Relaxed structures from a DFT study of these cases:
- an O vacancy with added S near the interface of amorphous SiO2 on amorphous InGaZnO4
- an O vacancy near the interface of amorphous SiO2 on amorphous InGaZnO4

They can include metastable forms and reference structures, such as a clean host or a free molecule. Learned potentials proposed many of the starting structures, and made any amorphous part.

A periodic cell (Ga20In20O149SSi35Zn20, charge +1, net moment 1 μB), relaxed in r2SCAN:
245
Lattice="11 0 0 0 11 0 0 0 26.3236" pbc="T T T"
O 4.748 10.359 0.036
O 7.667 10.029 0.068
Si 9.357 10.121 0.058
O 9.815 0.58 0.446
O 6.765 1.897 0.378
O 1.526 7.483 0.469
Zn 8.857 2.155 0.615
O 4.615 3.611 0.556
Zn 0.443 5.778 0.574
Ga 6.325 0.159 0.718
O 2.08 2.532 0.795
In 5.16 5.672 0.782
O 2.094 10.417 0.839
O 9.545 6.017 1.029
O 10.073 9.085 1.133
S 6.385 7.702 1.533
Ga 0.989 8.783 1.858
Zn 2.922 3.862 2.065
In 8.911 7.613 2.072
In 1.907 0.989 2.245
O 9.059 3.233 2.205
O 1.04 4.766 2.235
O 6.167 10.863 2.506
O 4.251 5.332 2.679
Zn 4.81 9.302 2.705
O 2.678 8.393 2.835
Ga 10.689 3.617 2.906
O 10.915 7.528 3.126
O 6.043 2.859 3.207
O 0.785 10.264 3.181
O 3.609 10.838 3.299
O 0.487 2.046 3.4
O 3.179 2.473 3.461
Zn 7.888 2.462 3.491
Zn 3.69 6.969 3.735
Ga 5.579 4.534 3.783
O 8.243 8.588 3.827
Zn 0.791 5.943 3.923
Zn 7.46 10.32 3.908
In 5.064 1.191 3.993
O 7.03 5.645 4.016
Ga 2.329 9.782 4.129
O 8.618 0.842 4.292
O 5.122 8.199 4.361
O 10.365 4.544 4.546
In 10.701 0.618 4.726
O 2.422 6.15 4.947
Zn 6.853 7.417 4.946
In 10.01 8.215 4.931
Ga 2.608 2.223 5.202
O 6.185 10.901 5.311
O 1.822 0.582 5.422
In 8.412 4.938 5.437
O 4.78 4.585 5.453
O 7.305 3.142 5.652
O 2.689 9.016 5.731
O 4.321 1.909 5.946
O 10.727 9.856 5.872
O 8.637 6.956 5.975
Zn 5.033 9.32 6.003
O 0.224 6.977 6.165
O 1.899 3.562 6.305
Ga 3.182 4.999 6.284
In 7.925 1.229 6.398
O 10.119 1.874 6.367
Zn 10.892 3.662 6.355
Ga 1.931 7.53 6.524
Ga 5.648 3.485 6.732
O 6.237 7.935 6.97
In 2.02 10.491 7.25
O 9.447 4.742 7.348
O 8.249 10.461 7.416
O 3.05 6.392 7.461
Ga 10.003 6.614 7.562
O 4.277 10.157 7.613
Ga 4.554 0.97 7.669
O 6.17 1.826 7.712
O 6.58 4.875 7.728
Zn 10.096 9.829 7.73
O 4.022 3.904 7.902
Ga 7.552 8.828 7.878
O 1.587 8.618 8.192
O 2.806 1.262 8.277
Zn 10.383 1.663 8.358
Ga 2.407 3.05 8.428
Zn 5.662 6.61 8.357
O 9.233 8.125 8.391
O 0.389 0.031 8.498
O 8.501 2.183 8.577
Ga 7.984 4.003 8.616
O 0.577 3.248 8.748
O 0.353 6.138 8.829
In 2.283 6.949 9.404
O 4.352 7.647 9.489
Ga 6.849 1.456 9.551
O 6.862 9.175 9.573
Ga 10.79 4.634 9.71
O 5.087 0.7 9.802
Zn 4.848 4.125 9.777
In 4.779 9.614 9.765
O 6.617 3.3 10.034
O 8.944 4.876 9.97
Zn 0.954 9.626 9.964
O 3.135 3.06 10.243
O 6.309 6.184 10.401
O 3.528 5.563 10.554
O 2.842 10.093 10.741
O 10.265 10.285 10.73
In 3.083 1.114 10.826
In 8.431 9.385 10.871
O 7.739 0.777 11.082
O 1.395 8.004 11.1
Ga 7.94 5.907 11.175
O 0.611 4.979 11.325
Ga 4.781 6.774 11.28
O 9.882 2.621 11.386
Ga 10.477 0.886 11.64
Zn 2.469 4.281 11.564
O 8.999 7.328 11.64
In 7.869 2.849 11.819
O 1.226 1.442 11.87
O 4.759 8.519 12.04
In 0.18 6.877 12.353
O 5.733 2.622 12.501
O 7.587 4.784 12.595
Zn 10.881 3.782 12.691
In 2.69 8.961 12.71
O 7.531 9.392 12.764
O 3.594 1.088 12.942
O 4.533 5.806 13.07
Zn 7.869 0.279 13.235
O 9.9 0.054 13.267
O 2.164 6.965 13.445
Si 5.059 1.466 13.481
O 2.393 4.268 13.456
Ga 5.745 9.171 13.54
O 5.917 0.119 13.615
O 10.265 5.466 13.616
Zn 8.513 7.894 13.591
O 10.418 8.406 13.634
In 5.938 4.398 13.84
O 1.326 10.246 13.811
In 1.716 1.476 13.936
O 8.215 2.113 13.891
Si 3.07 5.683 13.904
Si 10.751 9.914 14.089
O 10.883 2.575 14.182
O 6.625 7.775 14.475
O 4.031 9.247 14.494
O 5.115 2.584 14.675
Si 9.424 2.509 14.919
Si 9.765 5.422 15.152
O 8.66 6.631 15.356
O 9.071 4.002 15.458
O 3.438 5.683 15.482
O 6.364 5.288 15.561
O 10.238 10.039 15.623
Si 7.017 6.724 15.663
O 2.379 1.852 15.777
O 0.021 5.648 16.119
Si 4.022 9.647 16.09
O 9.574 1.524 16.181
O 5.289 10.637 16.247
O 2.697 10.399 16.622
O 7.808 10.686 16.552
Si 9.396 10.984 16.632
O 4.375 3.695 16.977
Si 3.58 5.093 16.989
O 4.287 8.382 17.036
Si 2.486 0.959 17.099
O 6.705 7.326 17.122
Si 6.426 0.17 17.251
O 6.258 1.779 17.368
O 2.081 4.898 17.592
Si 0.566 5.467 17.619
Si 4.922 2.525 17.936
Si 5.275 7.436 17.895
O 1.169 1.086 18.019
O 3.744 1.414 18.033
O 4.456 6.05 17.972
O 9.928 10.742 18.127
O 0.563 6.954 18.264
O 10.575 4.504 18.469
O 6.305 10.536 18.73
Si 10.913 0.731 18.956
O 10.016 2.041 19.282
O 5.685 8.047 19.342
O 5.317 3.142 19.381
O 2.567 8.042 19.637
Si 1.099 7.353 19.723
Si 10.311 3.55 19.753
Si 5.792 9.576 19.912
O 0.418 0.029 20.308
O 3.092 4.087 20.373
O 0.102 8.406 20.437
O 4.279 9.916 20.391
Si 4.664 3.89 20.643
O 1.22 6.009 20.608
O 0.641 3.462 20.657
O 9.102 4.118 20.696
O 5.263 5.378 20.889
Si 3.269 8.773 20.912
Si 1.728 4.555 21.074
O 6.718 9.751 21.216
Si 0.566 9.737 21.253
O 2.098 9.512 21.743
O 3.995 7.623 21.802
O 4.892 3.026 21.988
Si 4.984 6.388 22.12
Si 8.785 3.98 22.279
O 7.48 3.069 22.512
O 6.435 6.965 22.498
O 10.691 9.939 22.568
O 6.015 0.845 22.735
O 1.901 4.62 22.671
Si 6.674 10.373 22.728
Si 6.049 2.432 22.939
O 8.87 8.06 22.86
O 10.109 3.42 23.018
O 8.514 5.424 23.034
O 8.223 10.599 23.166
Si 7.837 6.894 23.253
O 4.328 5.528 23.358
Si 9.393 9.517 23.387
O 5.909 9.407 23.752
Si 2.843 5.079 23.882
O 5.712 2.808 24.483
Si 10.522 3.459 24.59
O 2.222 6.43 24.561
O 0.693 2.381 24.857
O 2.874 3.794 24.889
O 7.57 6.973 24.869
O 9.786 9.49 24.948
O 2.8 9.14 25.062
O 2.943 0.978 25.188
O 10.858 4.955 25.174
O 9.09 3.199 25.352
Si 2.19 2.419 25.494
In 6.091 8.517 25.523
Si 2.666 7.596 25.599
In 8.655 5.285 25.681
Si 3.138 10.51 25.909
Si 5.934 3.157 26.043
O 4.217 7.205 26.001
O 6.776 4.566 26.217

A periodic cell (Ga20In20O149SSi35Zn20, charge +2), relaxed in r2SCAN:
245
Lattice="11 0 0 0 11 0 0 0 26.3236" pbc="T T T"
O 4.741 10.349 0.038
O 7.651 10.028 0.079
Si 9.336 10.116 0.069
O 6.763 1.9 0.389
O 9.79 0.58 0.463
O 1.521 7.483 0.466
Zn 8.844 2.164 0.628
O 4.619 3.617 0.555
Zn 0.44 5.773 0.558
Ga 6.312 0.164 0.712
O 2.092 2.533 0.782
In 5.165 5.675 0.761
O 2.085 10.41 0.832
O 9.533 6.006 1.004
O 10.062 9.095 1.152
S 6.378 7.707 1.534
Ga 0.991 8.781 1.843
Zn 2.934 3.858 2.047
In 8.906 7.597 2.059
In 1.91 0.991 2.226
O 9.045 3.216 2.233
O 1.037 4.762 2.226
O 6.164 10.866 2.504
O 4.254 5.337 2.669
Zn 4.804 9.296 2.678
O 2.694 8.392 2.828
Ga 10.689 3.618 2.901
O 10.921 7.518 3.111
O 6.036 2.859 3.199
O 0.786 10.251 3.181
O 3.612 10.835 3.283
O 0.471 2.033 3.37
O 3.167 2.468 3.454
Zn 7.878 2.481 3.543
Zn 3.694 6.962 3.722
Ga 5.576 4.537 3.77
O 8.252 8.592 3.813
Zn 0.802 5.936 3.908
Zn 7.455 10.312 3.89
In 5.06 1.19 3.978
O 7.029 5.645 4.021
Ga 2.337 9.782 4.117
O 8.608 0.829 4.32
O 5.136 8.198 4.363
O 10.369 4.538 4.544
In 10.714 0.607 4.701
O 2.428 6.151 4.947
Zn 6.87 7.417 4.947
In 10.024 8.223 4.907
Ga 2.617 2.217 5.204
O 6.182 10.865 5.29
O 1.822 0.573 5.407
O 4.781 4.571 5.444
In 8.41 4.939 5.451
O 7.332 3.123 5.615
O 2.693 9.016 5.723
O 4.328 1.894 5.932
O 8.645 6.962 5.949
O 10.698 9.87 5.878
Zn 5.027 9.298 6.003
O 0.233 6.997 6.147
O 1.909 3.562 6.302
Zn 10.909 3.668 6.339
Ga 3.192 4.992 6.287
In 7.96 1.228 6.413
O 10.167 1.854 6.372
Ga 1.946 7.52 6.505
Ga 5.655 3.48 6.72
O 6.249 7.93 6.974
In 2.009 10.491 7.239
O 9.486 4.754 7.339
O 3.069 6.4 7.452
Ga 10.018 6.626 7.541
O 8.2 10.486 7.51
O 4.291 10.135 7.59
Ga 4.546 0.954 7.673
O 6.177 1.808 7.655
O 6.621 4.884 7.663
Zn 10.061 9.836 7.721
O 4.046 3.906 7.91
Ga 7.544 8.813 7.932
O 2.784 1.255 8.222
O 1.6 8.64 8.199
Zn 10.403 1.681 8.378
Ga 2.434 3.041 8.445
Zn 5.655 6.576 8.354
O 9.25 8.129 8.358
O 0.357 0.017 8.529
O 8.533 2.204 8.5
Ga 7.983 4.013 8.621
O 0.599 3.251 8.772
O 0.382 6.159 8.799
Ga 6.846 1.435 9.448
In 2.297 6.959 9.4
O 4.369 7.614 9.495
O 6.862 9.07 9.639
O 5.067 0.683 9.726
Ga 10.784 4.672 9.661
Zn 4.876 4.115 9.833
In 4.782 9.588 9.774
O 6.656 3.267 9.957
O 8.949 4.904 9.951
Zn 0.95 9.628 9.97
O 3.171 3.039 10.247
O 6.247 6.04 10.427
O 3.456 5.564 10.579
O 2.842 10.102 10.735
O 10.329 10.305 10.83
O 7.712 0.671 10.91
In 3.142 1.114 10.924
In 8.4 9.528 10.939
O 1.37 8.014 11.085
Ga 7.907 5.847 11.214
O 0.532 4.968 11.332
Ga 4.761 6.72 11.321
O 9.791 2.521 11.396
Zn 2.367 4.255 11.516
O 8.922 7.321 11.666
Ga 10.582 0.886 11.792
In 7.769 2.683 11.827
O 1.275 1.592 11.927
O 4.757 8.494 12.036
O 5.73 2.504 12.372
In 0.148 6.9 12.356
Zn 10.595 3.835 12.615
O 7.607 4.657 12.596
In 2.685 8.945 12.729
O 7.576 9.454 12.873
O 3.603 1.079 13.014
O 4.546 5.706 13.066
O 9.892 0.043 13.351
O 2.426 4.157 13.445
O 2.174 6.865 13.373
Si 5.092 1.501 13.516
Ga 5.726 9.171 13.543
O 5.927 0.112 13.645
O 10.222 5.497 13.63
Zn 8.499 7.865 13.596
Zn 7.9 0.202 13.699
O 10.392 8.393 13.669
O 1.337 10.192 13.732
In 5.939 4.237 13.875
Si 3.09 5.611 13.889
In 1.891 2.001 13.953
O 8.197 2.089 13.992
O 10.836 2.662 14.118
Si 10.806 9.893 14.122
O 6.597 7.699 14.366
O 4.042 9.213 14.498
O 5.066 2.533 14.742
Si 9.446 2.543 14.964
Si 9.742 5.451 15.178
O 8.622 6.646 15.372
O 9.063 4.024 15.501
O 6.348 5.259 15.541
O 3.401 5.635 15.471
Si 6.966 6.705 15.619
O 10.315 10.035 15.669
O 2.149 2.024 15.922
O 0.006 5.693 16.125
Si 4.011 9.688 16.077
O 9.697 1.547 16.198
O 5.335 10.598 16.238
O 7.854 10.773 16.422
O 2.697 10.517 16.494
Si 9.457 0.007 16.637
O 4.372 3.723 17.033
Si 3.553 5.096 17.002
O 6.607 7.396 17.022
Si 2.44 1.01 17.123
O 4.183 8.451 17.082
Si 6.469 0.18 17.214
O 6.27 1.778 17.367
O 2.053 4.913 17.6
Si 0.548 5.506 17.631
Si 4.932 2.524 17.937
O 4.413 6.095 17.95
Si 5.216 7.485 17.867
O 3.749 1.416 18.005
O 1.189 0.995 18.138
O 9.88 10.764 18.162
O 0.569 6.993 18.27
O 10.54 4.554 18.474
O 6.424 10.509 18.68
Si 10.87 0.737 19.015
O 10.001 2.081 19.269
O 5.703 8.056 19.306
O 5.335 3.106 19.398
O 2.595 8.088 19.613
Si 1.138 7.38 19.72
Si 10.289 3.588 19.751
Si 5.851 9.584 19.871
O 4.338 9.954 20.333
O 0.288 0.057 20.405
O 3.087 4.03 20.36
O 0.147 8.416 20.465
O 0.621 3.496 20.649
Si 4.662 3.872 20.639
O 1.291 6.026 20.583
O 9.088 4.15 20.71
O 5.223 5.38 20.862
Si 3.312 8.829 20.873
Si 1.741 4.556 21.055
O 6.761 9.747 21.188
Si 0.588 9.748 21.289
O 2.153 9.599 21.695
O 4.024 7.672 21.773
O 4.895 3.035 22.002
Si 4.978 6.407 22.086
Si 8.784 3.987 22.291
O 7.481 3.079 22.527
O 6.447 6.947 22.457
O 6.05 0.842 22.71
O 1.906 4.623 22.655
O 10.774 9.863 22.657
Si 6.72 10.375 22.698
Si 6.055 2.426 22.937
O 8.875 8.048 22.867
O 10.107 3.413 23.022
O 8.516 5.418 23.085
O 8.275 10.598 23.127
Si 7.826 6.897 23.25
O 4.322 5.563 23.339
Si 9.416 9.496 23.397
O 5.959 9.411 23.729
Si 2.848 5.083 23.863
O 5.71 2.779 24.487
Si 10.531 3.447 24.587
O 2.216 6.419 24.567
O 0.705 2.374 24.853
O 2.888 3.793 24.871
O 7.537 6.981 24.864
O 9.759 9.471 24.972
O 2.795 9.137 25.053
O 2.95 0.974 25.184
O 10.86 4.949 25.165
O 9.108 3.189 25.369
Si 2.204 2.421 25.479
In 6.079 8.524 25.506
In 8.651 5.288 25.633
Si 2.662 7.593 25.591
Si 3.131 10.505 25.9
Si 5.935 3.155 26.037
O 4.215 7.213 25.998
O 6.781 4.562 26.203

A periodic cell (Ga20In20O149SSi35Zn20), relaxed in r2SCAN:
245
Lattice="11 0 0 0 11 0 0 0 26.3236" pbc="T T T"
O 7.654 10.025 0.078
Si 9.341 10.105 0.07
O 9.815 0.573 0.397
O 6.784 1.897 0.368
O 4.628 3.598 0.527
O 1.51 7.502 0.454
Zn 8.87 2.15 0.62
Zn 0.436 5.786 0.579
Ga 6.322 0.168 0.717
O 2.096 2.563 0.785
In 5.14 5.658 0.761
O 2.121 10.452 0.821
O 9.534 6.027 1.006
O 10.049 9.089 1.163
S 6.364 7.688 1.522
Ga 0.966 8.756 1.885
Zn 2.876 3.882 2.104
In 8.886 7.596 2.078
In 1.914 0.999 2.231
O 9.026 3.239 2.2
O 1.012 4.777 2.237
O 6.16 10.856 2.495
O 4.234 5.325 2.661
Zn 4.817 9.293 2.724
O 2.666 8.388 2.831
Ga 10.659 3.621 2.9
O 10.899 7.513 3.122
O 6.013 2.851 3.176
O 0.782 10.257 3.16
O 0.447 2.031 3.334
O 3.613 10.832 3.284
O 3.144 2.467 3.46
Zn 7.865 2.481 3.516
Zn 3.673 6.964 3.736
Ga 5.564 4.525 3.771
O 8.226 8.582 3.816
Zn 7.458 10.318 3.9
In 5.061 1.184 3.997
O 7.014 5.636 4.008
Zn 0.762 5.933 3.969
Ga 2.325 9.794 4.123
O 8.612 0.839 4.28
O 5.113 8.181 4.365
O 10.34 4.533 4.538
In 10.698 0.618 4.695
O 2.422 6.128 4.94
In 9.994 8.221 4.925
Zn 6.845 7.405 4.96
Ga 2.606 2.209 5.218
O 6.18 10.874 5.292
O 1.813 0.562 5.383
O 4.768 4.563 5.44
In 8.379 4.929 5.463
O 7.305 3.114 5.594
O 2.661 9.008 5.716
O 4.316 1.895 5.927
O 8.634 6.947 5.944
O 10.681 9.871 5.864
Zn 5.042 9.309 6.01
O 0.229 6.975 6.129
O 1.89 3.564 6.288
Zn 10.89 3.654 6.349
Ga 3.179 4.987 6.29
In 7.96 1.226 6.396
O 10.155 1.855 6.35
Ga 1.929 7.527 6.533
Ga 5.64 3.47 6.722
O 6.24 7.921 6.982
In 1.987 10.482 7.24
O 9.478 4.747 7.333
O 3.056 6.388 7.455
Ga 10.015 6.611 7.535
O 8.198 10.47 7.478
O 6.159 1.799 7.639
O 6.622 4.882 7.639
O 4.253 10.129 7.596
Ga 4.527 0.946 7.682
Zn 10.061 9.835 7.728
O 4.031 3.899 7.911
Ga 7.543 8.805 7.925
O 2.76 1.266 8.177
O 1.588 8.611 8.184
O 9.248 8.116 8.338
Zn 10.392 1.665 8.377
Zn 5.666 6.576 8.37
O 0.358 0.006 8.514
O 8.512 2.198 8.475
Ga 2.418 3.034 8.456
Ga 7.971 4.003 8.62
O 0.585 3.248 8.767
O 0.379 6.146 8.793
Ga 6.832 1.443 9.431
In 2.293 6.957 9.41
O 4.361 7.613 9.502
O 6.851 9.076 9.626
O 5.035 0.697 9.708
Ga 10.78 4.665 9.668
Zn 4.854 4.094 9.849
In 4.767 9.593 9.757
O 6.636 3.28 9.936
O 8.945 4.895 9.941
Zn 0.945 9.647 9.999
O 3.145 3.025 10.252
O 6.267 6.064 10.424
O 3.471 5.548 10.585
O 2.849 10.106 10.752
O 7.677 0.676 10.876
In 8.368 9.599 10.931
O 10.312 10.31 10.86
In 3.148 1.115 10.974
O 1.384 7.998 11.093
Ga 7.917 5.831 11.223
O 0.533 4.966 11.332
Ga 4.77 6.717 11.319
O 9.764 2.514 11.412
Zn 2.36 4.253 11.529
O 8.945 7.293 11.665
Ga 10.566 0.888 11.812
In 7.733 2.647 11.823
O 1.266 1.591 11.951
O 4.759 8.486 12.04
O 5.698 2.498 12.35
In 0.132 6.902 12.345
Zn 10.564 3.831 12.608
O 7.599 4.634 12.593
In 2.688 8.926 12.727
O 7.575 9.459 12.855
O 3.592 1.096 13.056
O 4.559 5.708 13.076
O 9.915 0.058 13.4
O 2.176 6.858 13.387
Si 5.097 1.522 13.534
O 2.444 4.157 13.46
Ga 5.745 9.184 13.526
O 5.919 0.119 13.643
O 10.216 5.497 13.635
Zn 8.502 7.873 13.564
Zn 7.899 0.198 13.727
O 10.398 8.388 13.685
O 1.358 10.165 13.753
In 5.941 4.205 13.893
Si 3.103 5.614 13.89
In 1.885 2.015 13.977
O 8.202 2.097 14.006
O 10.845 2.686 14.139
Si 10.822 9.886 14.132
O 6.606 7.725 14.389
O 4.056 9.208 14.5
O 5.091 2.514 14.784
Si 9.452 2.548 14.967
Si 9.739 5.452 15.179
O 8.629 6.645 15.397
O 9.075 4.026 15.531
O 6.344 5.272 15.541
O 3.402 5.645 15.481
Si 6.973 6.711 15.614
O 10.35 10.024 15.694
O 2.1 2.022 15.955
O 0.017 5.7 16.12
Si 4.026 9.689 16.066
O 9.707 1.548 16.208
O 5.351 10.596 16.249
O 7.874 10.768 16.427
O 2.717 10.517 16.501
Si 9.48 0.006 16.633
O 4.371 3.731 17.048
Si 3.564 5.105 17.003
O 6.624 7.391 17.035
Si 2.448 1.008 17.128
O 4.196 8.456 17.084
Si 6.489 0.182 17.209
O 6.294 1.779 17.379
O 2.063 4.93 17.615
Si 0.557 5.515 17.618
Si 4.945 2.522 17.922
Si 5.23 7.489 17.86
O 3.767 1.414 18.004
O 4.419 6.103 17.961
O 1.231 0.951 18.194
O 9.889 10.765 18.168
O 0.57 7.001 18.268
O 10.552 4.565 18.472
O 6.449 10.512 18.682
Si 10.882 0.726 19.024
O 10.026 2.083 19.264
O 5.707 8.06 19.308
O 5.352 3.104 19.39
O 2.602 8.112 19.597
Si 10.306 3.591 19.739
Si 1.155 7.386 19.709
Si 5.868 9.588 19.863
O 4.357 9.968 20.332
O 0.246 0.053 20.438
O 3.103 4.011 20.37
O 0.162 8.409 20.472
O 0.634 3.508 20.643
Si 4.682 3.865 20.631
O 1.333 6.034 20.569
O 9.103 4.147 20.699
O 5.227 5.38 20.854
Si 3.325 8.844 20.857
Si 1.76 4.561 21.051
O 6.779 9.745 21.182
Si 0.593 9.743 21.3
O 2.167 9.616 21.68
O 4.029 7.679 21.754
O 4.929 3.028 21.991
Si 4.981 6.413 22.073
Si 8.804 3.984 22.282
O 6.451 6.947 22.442
O 7.514 3.053 22.508
O 6.074 0.83 22.714
O 1.91 4.639 22.651
O 10.805 9.823 22.685
Si 6.747 10.364 22.695
O 8.879 8.035 22.847
Si 6.085 2.417 22.93
O 10.132 3.432 23.015
O 8.512 5.414 23.055
O 8.307 10.589 23.111
Si 7.827 6.889 23.242
O 4.321 5.576 23.326
Si 9.428 9.47 23.404
O 5.998 9.389 23.721
Si 2.842 5.117 23.861
O 5.74 2.787 24.47
O 2.212 6.467 24.532
Si 10.542 3.471 24.589
O 0.723 2.403 24.846
O 2.888 3.837 24.875
O 7.542 6.972 24.851
O 2.803 9.164 25.048
O 9.745 9.419 24.978
O 2.971 1.014 25.171
O 10.87 4.97 25.167
O 9.115 3.201 25.353
Si 2.219 2.455 25.489
In 6.087 8.528 25.519
Si 2.656 7.62 25.588
In 8.655 5.289 25.658
Si 3.152 10.539 25.89
Si 5.953 3.153 26.029
O 4.202 7.211 25.99
O 6.782 4.569 26.195
O 4.768 10.372 26.309

A periodic cell (Ga20In20O149SSi35Zn20), relaxed in HSE06:
245
Lattice="11 0 0 0 11 0 0 0 26.3236" pbc="T T T"
Si 9.337 10.114 0.05
O 7.653 10.035 0.078
O 9.806 0.582 0.351
O 6.77 1.907 0.368
O 4.632 3.629 0.506
O 1.522 7.515 0.465
Zn 8.867 2.159 0.589
Zn 0.426 5.807 0.575
Ga 6.312 0.175 0.707
O 2.112 2.556 0.774
In 5.151 5.67 0.768
O 2.145 10.467 0.823
O 9.524 6.056 0.997
O 10.053 9.113 1.148
S 6.375 7.696 1.502
Ga 0.98 8.768 1.89
In 8.893 7.633 2.05
Zn 2.876 3.882 2.102
In 1.922 1.004 2.228
O 9.036 3.225 2.187
O 1.002 4.773 2.227
O 6.146 10.858 2.483
O 4.243 5.327 2.66
Zn 4.801 9.306 2.731
O 2.677 8.406 2.838
Ga 10.661 3.613 2.892
O 10.901 7.527 3.111
O 0.793 10.266 3.146
O 6.002 2.845 3.203
O 0.438 2.018 3.316
O 3.605 10.848 3.303
O 3.126 2.468 3.459
Zn 7.86 2.486 3.496
Zn 3.67 6.969 3.743
Ga 5.551 4.519 3.783
O 8.232 8.594 3.788
Zn 7.458 10.335 3.888
In 5.057 1.181 4.003
O 7.003 5.619 4.012
Zn 0.759 5.934 3.952
Ga 2.316 9.808 4.13
O 8.606 0.857 4.286
O 5.117 8.183 4.361
O 10.335 4.53 4.525
In 10.691 0.629 4.688
O 2.413 6.134 4.94
Zn 6.85 7.403 4.933
In 9.984 8.215 4.903
Ga 2.6 2.203 5.217
O 6.176 10.882 5.279
O 1.795 0.562 5.387
In 8.391 4.935 5.442
O 4.753 4.564 5.451
O 7.307 3.139 5.612
O 2.64 9.016 5.72
O 10.653 9.873 5.814
O 4.307 1.891 5.913
O 8.63 6.945 5.905
Zn 5.064 9.317 6.009
O 0.219 6.998 6.125
O 10.15 1.861 6.344
O 1.883 3.566 6.264
Zn 10.886 3.66 6.345
Ga 3.159 4.986 6.29
In 7.962 1.254 6.393
Ga 1.919 7.534 6.536
Ga 5.641 3.493 6.73
O 6.257 7.943 6.995
In 1.986 10.486 7.242
O 9.47 4.77 7.319
O 3.02 6.38 7.458
Ga 10.015 6.621 7.527
O 8.201 10.496 7.455
O 6.144 1.817 7.633
O 4.253 10.144 7.588
Ga 4.515 0.961 7.661
O 6.603 4.888 7.668
Zn 10.061 9.843 7.68
O 4.008 3.889 7.91
Ga 7.55 8.844 7.925
O 2.751 1.269 8.146
O 1.601 8.623 8.189
O 9.243 8.13 8.3
Zn 10.386 1.669 8.372
Zn 5.705 6.609 8.396
O 8.498 2.216 8.465
Ga 2.41 3.021 8.468
O 0.349 10.999 8.501
Ga 7.966 4.012 8.618
O 0.581 3.262 8.758
O 0.374 6.164 8.796
Ga 6.802 1.475 9.423
In 2.297 6.97 9.409
O 4.361 7.633 9.511
O 6.854 9.128 9.62
O 5.019 0.708 9.699
Ga 10.786 4.682 9.663
In 4.753 9.613 9.726
Zn 4.834 4.082 9.83
O 6.628 3.298 9.942
O 8.952 4.883 9.938
Zn 0.939 9.651 10.011
O 3.128 3.007 10.261
O 6.298 6.119 10.431
O 3.494 5.553 10.571
O 2.862 10.117 10.765
O 7.663 0.713 10.851
In 8.348 9.68 10.929
O 10.304 10.333 10.871
In 3.164 1.114 11.018
O 1.392 7.991 11.101
Ga 7.935 5.827 11.223
O 0.537 4.966 11.329
Ga 4.784 6.727 11.316
O 9.775 2.493 11.446
Zn 2.37 4.276 11.523
O 8.977 7.264 11.682
In 7.749 2.643 11.825
Ga 10.59 0.883 11.862
O 1.29 1.572 11.998
O 4.755 8.475 12.067
In 0.132 6.9 12.349
O 5.728 2.49 12.36
Zn 10.574 3.829 12.617
O 7.605 4.622 12.579
In 2.7 8.904 12.736
O 7.578 9.473 12.838
O 3.619 1.129 13.083
O 4.574 5.699 13.072
O 9.936 0.033 13.431
O 2.197 6.848 13.384
O 2.467 4.16 13.456
Zn 8.512 7.883 13.546
Ga 5.756 9.186 13.533
Si 5.131 1.531 13.55
O 10.242 5.488 13.649
O 5.936 0.122 13.666
O 10.406 8.371 13.704
Zn 7.915 0.187 13.784
O 1.373 10.114 13.766
In 5.966 4.216 13.889
Si 3.125 5.613 13.891
In 1.918 2.054 14
O 8.241 2.088 14.011
O 10.873 2.683 14.15
Si 10.841 9.86 14.156
O 6.652 7.755 14.412
O 4.08 9.216 14.515
O 5.141 2.533 14.787
Si 9.481 2.54 14.975
Si 9.763 5.444 15.188
O 8.656 6.632 15.407
O 9.104 4.016 15.54
O 6.362 5.293 15.522
O 3.42 5.637 15.479
Si 7.009 6.719 15.621
O 10.363 10.005 15.716
O 2.119 1.995 15.969
O 0.037 5.696 16.129
Si 4.056 9.688 16.079
O 9.738 1.536 16.209
O 5.374 10.602 16.268
O 7.893 10.783 16.441
O 2.748 10.505 16.526
Si 9.502 0.001 16.646
Si 3.585 5.111 17.004
O 6.663 7.381 17.048
Si 2.469 0.993 17.145
O 4.38 3.731 17.057
O 4.239 8.452 17.084
Si 6.508 0.19 17.227
O 6.304 1.783 17.402
O 2.087 4.952 17.618
Si 0.576 5.52 17.624
Si 4.953 2.526 17.935
Si 5.266 7.484 17.861
O 3.78 1.417 18.017
O 4.45 6.104 17.953
O 1.255 0.928 18.211
O 9.907 10.764 18.179
O 0.571 7.005 18.273
O 10.579 4.562 18.474
O 6.473 10.515 18.693
Si 10.903 0.72 19.034
O 10.057 2.082 19.261
O 5.735 8.062 19.308
O 5.351 3.112 19.399
O 2.604 8.115 19.594
Si 10.323 3.59 19.737
Si 1.161 7.389 19.71
Si 5.881 9.588 19.864
O 4.367 9.961 20.319
O 3.105 4.005 20.402
O 0.251 0.05 20.451
O 0.174 8.409 20.477
Si 4.685 3.863 20.644
O 1.345 6.035 20.561
O 0.639 3.516 20.655
O 9.109 4.136 20.682
Si 3.333 8.845 20.848
O 5.225 5.377 20.862
Si 1.761 4.568 21.062
O 6.779 9.755 21.185
Si 0.606 9.74 21.305
O 4.034 7.681 21.744
O 2.181 9.62 21.673
O 4.947 3.022 21.995
Si 4.977 6.415 22.072
Si 8.81 3.987 22.264
O 6.443 6.948 22.445
O 7.53 3.049 22.494
O 6.093 0.833 22.738
O 1.894 4.67 22.659
O 10.824 9.805 22.692
Si 6.768 10.37 22.696
O 8.877 8.036 22.829
Si 6.106 2.42 22.932
O 10.135 3.445 23.007
O 8.511 5.42 23.015
O 8.331 10.593 23.084
Si 7.83 6.887 23.223
O 4.307 5.586 23.321
Si 9.435 9.463 23.39
O 6.037 9.393 23.728
Si 2.838 5.122 23.866
O 5.77 2.812 24.466
Si 10.536 3.494 24.579
O 2.22 6.462 24.562
O 7.556 6.963 24.831
O 0.71 2.425 24.853
O 2.885 3.829 24.858
O 9.725 9.408 24.966
O 2.804 9.165 25.053
O 2.952 1.012 25.15
O 10.853 4.99 25.16
O 9.109 3.231 25.338
Si 2.211 2.454 25.479
In 6.108 8.529 25.513
Si 2.666 7.627 25.602
In 8.653 5.304 25.662
Si 3.154 10.548 25.88
Si 5.959 3.172 26.026
O 4.209 7.219 26.002
O 6.791 4.581 26.211
O 4.77 10.389 26.285
